Relaxed surfaces of Bi4Se3 (R-3m)

Miller indices refer to the conventional cell with roughly a = 4.3 Å, c = 40.3 Å. A slab's termination, or an adsorbate's site, needn't be the most stable one. Unless it was free, the lattice is the bulk crystal's, which may come from another functional.

A (0001) slab (Bi4Se3), relaxed in r2SCAN+rVV10 with the first 3 atoms held:
7
Lattice="4.2692 0 0 -2.1346 3.6973 0 0 0 25.4726" pbc="T T F"
Se 2.135 1.232 10.587
Bi 0 0 12.438
Se 0 2.465 13.943
Se 0 0 7.223
Bi 0 2.465 8.695
Bi 2.135 1.232 16.529
Bi 0 0 18.259
